Relaxed point defects in AgLaC2O6 (C2/c)

Each is one defect in a periodic cell, named by the atoms that it adds and removes. Nearby atoms may have rearranged, and its site needn't be the most stable one. Unless it was free, the lattice is the bulk crystal's, which may come from another functional.

One O vacancy (Ag8C16La8O47), relaxed in HSE06:
79
Lattice="-9.9996 0 0.0475 4.0893 -8.784 -6.4676 -4.0893 -8.784 6.4676" pbc="T T T"
O -3.91 -9.302 -6.037
O -0.379 -9.807 -5.601
C -4.406 -9.805 -4.971
O -5.489 -10.45 -4.942
La -2.008 -7.968 -4.788
O 1.535 -10.303 -4.581
C 0.355 -9.822 -4.554
O 1.513 -5.44 -3.987
O -3.734 -9.588 -3.888
O -0.151 -9.3 -3.497
Ag -7.053 -8.805 -3.482
O -5.104 -4.91 -3.519
O -0.778 -12.698 -2.987
O -7.469 -12.173 -2.374
O -7.458 -3.342 -2.378
O -2.435 -7.827 -2.32
C -1.25 -12.139 -1.934
O -2.354 -11.524 -1.937
C -1.354 -3.298 -1.868
C -6.534 -7.696 -1.77
O -2.462 -2.711 -1.848
La 1.022 -14.083 -1.623
Ag -3.997 -13.872 -1.56
Ag 0.935 -9.378 -1.567
La 0.992 -5.144 -1.577
Ag -4.079 -4.976 -1.58
C -6.678 -12.072 -1.354
O -5.631 -11.376 -1.406
La -3.84 -9.752 -1.43
O -5.642 -2.535 -1.38
C -1.662 -7.668 -1.302
O -0.647 -6.934 -1.343
O -7.247 -6.753 -1.332
C -6.716 -3.179 -1.329
O -5.559 -8.067 -1.022
O -0.557 -12.254 -0.857
O -0.607 -3.358 -0.814
O -7.028 -12.745 -0.318
O -1.999 -8.348 -0.254
O -7.151 -3.748 -0.259
O -2.976 -13.724 0.396
O -8.082 -9.191 0.417
O -3.028 -4.783 0.358
O -9.482 -14.159 0.844
O -4.594 -9.742 0.888
O -9.523 -5.285 0.893
O -4.372 -6.275 1.328
C -3.336 -14.374 1.446
C -8.38 -9.917 1.438
C -3.357 -5.534 1.351
O -4.372 -15.085 1.493
O -9.395 -10.656 1.478
Ag -6.033 -12.592 1.63
La -1.068 -12.382 1.621
La -6.137 -7.888 1.562
Ag -6.003 -3.745 1.598
La -1.105 -3.54 1.62
O -2.753 -10.615 1.749
Ag -11.019 -8.154 1.727
O -7.708 -14.992 1.892
C -8.767 -14.309 1.905
C -3.796 -9.92 1.9
O -7.684 -6.058 1.867
C -8.761 -5.417 1.931
O -7.569 -9.812 2.434
O -2.586 -5.46 2.383
O -4.139 -9.329 2.973
O -9.172 -4.827 2.992
O -4.99 -12.689 3.561
O -9.935 -8.277 3.607
O -6.607 -7.681 3.964
C -10.369 -7.696 4.667
O -11.443 -7.042 4.7
La -8.021 -9.595 4.865
Ag -3.173 -9.419 4.939
O -4.728 -6.978 4.916
C -5.766 -7.705 4.964
O -9.641 -7.839 5.721
O -6.039 -8.484 5.922
